Relaxed structures: HfSe2 on PtTe2

In the stack, the two sheets are strained by up to about 3% to share a cell.

The stack (Hf13Pt12Se26Te24), relaxed in r2SCAN+rVV10:
75
Lattice="13.6253 0 0 -6.8126 11.7998 0 0 0 23.5059" pbc="T T F"
Te 2.271 0 6.986
Te 9.084 0.001 6.986
Te -1.136 1.967 6.985
Te 5.678 1.968 6.985
Te 2.272 3.933 6.985
Te 9.083 3.934 6.984
Te -1.136 5.9 6.986
Te 5.677 5.899 6.983
Te 2.271 7.866 6.986
Te 9.082 7.866 6.985
Te -1.136 9.833 6.987
Te 5.677 9.832 6.985
Pt 0 -0.001 8.405
Pt 6.813 0 8.407
Pt 3.409 1.966 8.405
Pt 10.218 1.968 8.405
Pt 0 3.935 8.405
Pt 6.813 3.934 8.406
Pt -3.407 5.902 8.406
Pt 3.406 5.899 8.406
Pt 0 7.867 8.408
Pt 6.812 7.866 8.406
Pt -3.406 9.833 8.407
Pt 3.405 9.832 8.406
Te 11.351 0.003 9.816
Te 1.139 1.964 9.814
Te 7.947 1.972 9.826
Te -2.269 3.938 9.82
Te 4.546 3.931 9.827
Te 1.141 5.9 9.825
Te 7.946 5.9 9.829
Te -2.271 7.865 9.828
Te 4.54 7.865 9.827
Te 1.134 9.835 9.828
Te 7.943 9.828 9.82
Te -2.271 11.797 9.825
Se 8.171 0.47 13.398
Se 4.502 1.384 13.399
Se 0.832 2.291 13.414
Se 10.787 3.192 13.405
Se 7.121 4.102 13.392
Se 3.453 5.014 13.397
Se -0.218 5.919 13.4
Se -3.883 6.825 13.394
Se 6.078 7.733 13.396
Se 2.408 8.64 13.396
Se -1.261 9.55 13.394
Se -4.926 10.46 13.405
Se 5.03 11.362 13.411
Hf 0.31 0.171 14.948
Hf 10.269 1.078 14.949
Hf 6.599 1.986 14.949
Hf 2.929 2.893 14.949
Hf -0.739 3.799 14.949
Hf 9.219 4.708 14.949
Hf 5.55 5.616 14.948
Hf 8.17 8.34 14.949
Hf 4.504 9.247 14.949
Hf 1.882 6.522 14.95
Hf -1.787 7.431 14.95
Hf 0.835 10.155 14.951
Hf -2.835 11.064 14.95
Se 2.408 0.776 16.496
Se 12.362 1.683 16.496
Se 8.694 2.591 16.496
Se 5.026 3.499 16.495
Se 1.359 4.408 16.496
Se -2.311 5.314 16.495
Se 7.647 6.22 16.495
Se 3.979 7.129 16.495
Se 0.309 8.037 16.495
Se -3.358 8.943 16.495
Se 6.601 9.85 16.496
Se 2.929 10.758 16.495
Se -0.738 11.667 16.494
